Relaxed point defects in Zr2TeO6 (P21/c)

Each is one defect in a periodic cell, named by the atoms that it adds and removes. Nearby atoms may have rearranged, and its site needn't be the most stable one. Unless it was free, the lattice is the bulk crystal's, which may come from another functional.

One O vacancy (O95Te16Zr32), relaxed in r2SCAN:
143
Lattice="2.2195 0 -10.2976 -3.3292 10.453 15.4464 18.4722 0 -6.6553" pbc="T T T"
O 19.503 0.821 -15.312
Te 18.219 0.358 -13.944
O 18.925 1.852 -12.742
O 16.649 0.864 -12.189
O 11.432 0.831 -11.863
Te 17.624 2.287 -11.356
O 13.697 1.344 -10.833
O 18.369 0.79 -10.165
Zr 6.888 0.242 -10.131
Zr 12.083 0.226 -9.898
O 16.087 1.762 -9.612
Zr 14.314 2.842 -9.373
O 10.888 1.786 -9.29
Te 17.078 0.347 -8.781
O 8.007 1.246 -8.488
O 12.723 3.978 -8.418
O 13.148 1.272 -8.258
O 17.79 1.885 -7.597
Zr 6.364 2.344 -7.577
O 9.799 3.452 -7.634
O 15.005 3.385 -7.401
Zr 11.531 2.384 -7.324
O 15.542 0.847 -7.025
O 5.119 0.779 -6.906
Zr 13.762 5.007 -6.774
O 10.331 0.828 -6.716
Te 16.463 2.322 -6.222
O 6.943 3.878 -6.101
O 7.422 1.351 -5.923
O 12.135 3.868 -5.853
O 12.592 1.345 -5.682
Te 3.022 2.965 -5.597
O 9.213 4.398 -5.066
Zr 5.783 0.238 -4.989
O 17.278 6.045 -5.005
O 14.43 4.428 -4.857
O 4.032 4.381 -4.834
Zr 10.962 5.454 -4.753
Zr 10.975 0.229 -4.75
O 14.998 1.777 -4.484
Zr 8.018 2.832 -4.456
O 14.984 6.988 -4.453
O 4.569 1.821 -4.369
Zr 13.206 2.856 -4.214
O 1.722 3.428 -4.222
O 9.766 1.784 -4.145
Te 15.99 5.581 -3.625
O 6.413 3.958 -3.52
O 6.859 1.247 -3.352
O 11.582 3.979 -3.28
O 12.031 1.275 -3.109
O 12.029 6.5 -3.114
Te 2.463 4.877 -2.977
O 8.677 3.441 -2.492
Zr 5.205 2.381 -2.424
O 16.71 7.067 -2.427
O 13.875 3.415 -2.28
O 3.548 3.526 -2.291
O 13.878 8.634 -2.279
Zr 10.416 2.386 -2.178
Zr 10.418 7.611 -2.179
Zr 7.476 4.997 -1.872
O 14.434 6.08 -1.878
O 4.029 0.747 -1.807
O 4.011 6.056 -1.756
O 1.148 4.458 -1.587
Zr 12.656 4.995 -1.638
O 9.222 6.056 -1.564
Te 15.402 7.513 -1.046
O 5.874 3.889 -0.94
O 6.294 1.362 -0.771
O 6.32 6.587 -0.78
O 11.031 3.864 -0.706
O 11.027 9.091 -0.708
O 11.484 6.57 -0.535
Te 1.708 2.984 -0.271
O 8.141 4.39 0.09
Zr 4.671 5.45 0.143
O 16.154 6.017 0.144
O 13.314 4.429 0.304
O 13.32 9.656 0.29
O 2.943 4.364 0.409
Zr 9.873 5.455 0.402
Zr 6.918 2.838 0.691
O 13.876 6.989 0.693
Zr 6.919 8.061 0.688
O 3.446 7.052 0.8
O 3.47 1.738 0.855
Zr 12.101 8.083 0.935
O 8.66 7.007 1.008
Te 14.861 5.568 1.523
O 5.316 3.94 1.634
O 5.294 9.166 1.635
O 5.742 6.473 1.792
O 10.476 9.206 1.87
O 10.922 6.504 2.043
Te 1.493 4.949 2.17
O 15.6 7.063 2.713
Zr 4.135 7.64 2.699
O 7.566 8.676 2.657
O 2.307 3.376 2.881
O 12.766 8.64 2.869
Zr 9.304 7.616 2.972
O 2.341 8.666 2.974
Zr 6.349 4.99 3.261
O 2.833 5.946 3.292
O 13.323 6.082 3.277
Zr 6.356 10.232 3.275
O 0.111 4.48 3.49
Zr 11.554 10.221 3.508
O 8.087 6.066 3.583
Te 14.307 7.519 4.095
O 4.762 9.102 4.194
O 5.121 6.578 4.343
O 9.929 9.091 4.445
O 10.365 6.563 4.611
Te 0.788 8.176 4.727
O 7.014 9.62 5.239
Zr 3.575 5.434 5.335
O 12.222 9.662 5.449
O 1.795 9.577 5.55
Zr 5.793 8.064 5.836
O 2.369 7.022 5.934
O 7.537 7.004 6.15
Zr 10.994 8.076 6.085
O -0.5 8.637 6.106
O 4.196 9.181 6.774
O 4.655 6.472 6.948
O 9.368 9.2 7.017
Te 0.28 10.132 7.299
O 6.459 8.666 7.801
Zr 3.014 7.599 7.879
O 1.245 8.694 8.114
Zr 5.258 10.217 8.418
O -1.026 9.699 8.68
Zr 10.434 10.215 8.661
O 3.643 9.107 9.355
Te -0.304 8.187 9.876
O 5.911 9.614 10.384
O 0.687 9.6 10.713
O -1.597 8.628 11.251
Te -0.832 10.137 12.469
O -2.149 9.669 13.833
